Relaxed crystal structures

Al4C3 (R-3m), relaxed in PBE:
{"group": "R-3m", "cell": {"a": 3.355, "c": 25.123}, "sites": [["Al", "6c", 0, 0, 0.1299], ["Al", "6c", 0, 0, 0.2935], ["C", "3a", 0, 0, 0], ["C", "6c", 0, 0, 0.2167]]}

ScAl3C3 (P63/mmc), relaxed in PBE:
{"group": "P6_3/mmc", "cell": {"a": 3.361, "c": 16.785}, "sites": [["Sc", "2a", 0, 0, 0], ["Al", "4f", "1/3", "2/3", 0.129], ["Al", "2d", "1/3", "2/3", 0.75], ["C", "4f", "1/3", "2/3", 0.5864], ["C", "2c", "1/3", "2/3", 0.25]]}

Hf2Al4C5 (R-3m), relaxed in PBE:
{"group": "R-3m", "cell": {"a": 3.333, "c": 40.993}, "sites": [["C", "3a", 0, 0, 0], ["Hf", "6c", 0, 0, 0.3659], ["C", "6c", 0, 0, 0.2671], ["Al", "6c", 0, 0, 0.0883], ["C", "6c", 0, 0, 0.1359], ["Al", "6c", 0, 0, 0.1894]]}

Ta2Al3C4 (P63/mmc), relaxed in PBE:
{"group": "P6_3/mmc", "cell": {"a": 3.294, "c": 21.634}, "sites": [["Ta", "4f", "1/3", "2/3", 0.5525], ["Al", "2c", "1/3", "2/3", 0.25], ["Al", "4e", 0, 0, 0.1556], ["C", "2a", 0, 0, 0], ["C", "2b", 0, 0, 0.25], ["C", "4f", "1/3", "2/3", 0.1236]]}

Ti2Al3C4 (P63/mmc), relaxed in PBE:
{"group": "P6_3/mmc", "cell": {"a": 3.254, "c": 21.343}, "sites": [["Ti", "4f", "1/3", "2/3", 0.5546], ["Al", "2c", "1/3", "2/3", 0.25], ["Al", "4e", 0, 0, 0.154], ["C", "2a", 0, 0, 0], ["C", "2b", 0, 0, 0.25], ["C", "4f", "1/3", "2/3", 0.1207]]}

ScTaAl3C4 (P-6m2), relaxed in PBE:
{"group": "P-6m2", "cell": {"a": 3.306, "c": 21.96}, "sites": [["C", "1a", 0, 0, 0], ["Al", "1c", "1/3", "2/3", 0], ["Al", "2g", 0, 0, 0.093], ["C", "2h", "1/3", "2/3", 0.1255], ["Sc", "2i", "2/3", "1/3", 0.1921], ["C", "2g", 0, 0, 0.256], ["Ta", "2h", "1/3", "2/3", 0.3076], ["C", "2i", "2/3", "1/3", 0.3758], ["Al", "2g", 0, 0, 0.4075], ["C", "1b", 0, 0, 0.5], ["Al", "1f", "2/3", "1/3", 0.5]]}

BeAl2C2 (P63/mmc), relaxed in PBE:
{"group": "P6_3/mmc", "cell": {"a": 3.183, "c": 11.692}, "sites": [["C", "2a", 0, 0, 0], ["Al", "4f", "1/3", "2/3", 0.0872], ["C", "2c", "1/3", "2/3", 0.25], ["Be", "2b", 0, 0, 0.25]]}

Hf2Al3C3N (P63/mmc), relaxed in PBE:
{"group": "P6_3/mmc", "cell": {"a": 3.369, "c": 21.311}, "sites": [["Hf", "4f", "1/3", "2/3", 0.5568], ["Al", "2c", "1/3", "2/3", 0.25], ["Al", "4e", 0, 0, 0.1573], ["C", "2a", 0, 0, 0], ["N", "2b", 0, 0, 0.25], ["C", "4f", "1/3", "2/3", 0.1388]]}

Sc2Al3C3N (P63/mmc), relaxed in PBE:
{"group": "P6_3/mmc", "cell": {"a": 3.375, "c": 21.425}, "sites": [["Sc", "4f", "1/3", "2/3", 0.5576], ["Al", "2c", "1/3", "2/3", 0.25], ["Al", "4e", 0, 0, 0.1577], ["C", "2a", 0, 0, 0], ["N", "2b", 0, 0, 0.25], ["C", "4f", "1/3", "2/3", 0.1387]]}

HfAl3C3 (P63/mmc), relaxed in PBE:
{"group": "P6_3/mmc", "cell": {"a": 3.353, "c": 16.772}, "sites": [["Hf", "2a", 0, 0, 0], ["Al", "4f", "1/3", "2/3", 0.1296], ["Al", "2d", "1/3", "2/3", 0.75], ["C", "4f", "1/3", "2/3", 0.5881], ["C", "2c", "1/3", "2/3", 0.25]]}

Al2CO (Pna21), relaxed in PBE:
{"group": "Pna2_1", "cell": {"a": 5.643, "b": 6.314, "c": 5.12}, "sites": [["C", "4a", 0.1008, 0.1236, 0], ["O", "4a", 0.0796, 0.6239, 0.0022], ["Al", "4a", 0.0801, 0.1176, 0.3784], ["Al", "4a", 0.0777, 0.6339, 0.3843]]}

HfTaAl3C4 (P-6m2), relaxed in PBE:
{"group": "P-6m2", "cell": {"a": 3.312, "c": 21.875}, "sites": [["C", "1a", 0, 0, 0], ["Al", "1c", "1/3", "2/3", 0], ["Al", "2g", 0, 0, 0.0931], ["C", "2h", "1/3", "2/3", 0.1253], ["Hf", "2i", "2/3", "1/3", 0.1963], ["C", "2g", 0, 0, 0.2541], ["Ta", "2h", "1/3", "2/3", 0.3074], ["C", "2i", "2/3", "1/3", 0.3759], ["Al", "2g", 0, 0, 0.4072], ["C", "1b", 0, 0, 0.5], ["Al", "1f", "2/3", "1/3", 0.5]]}
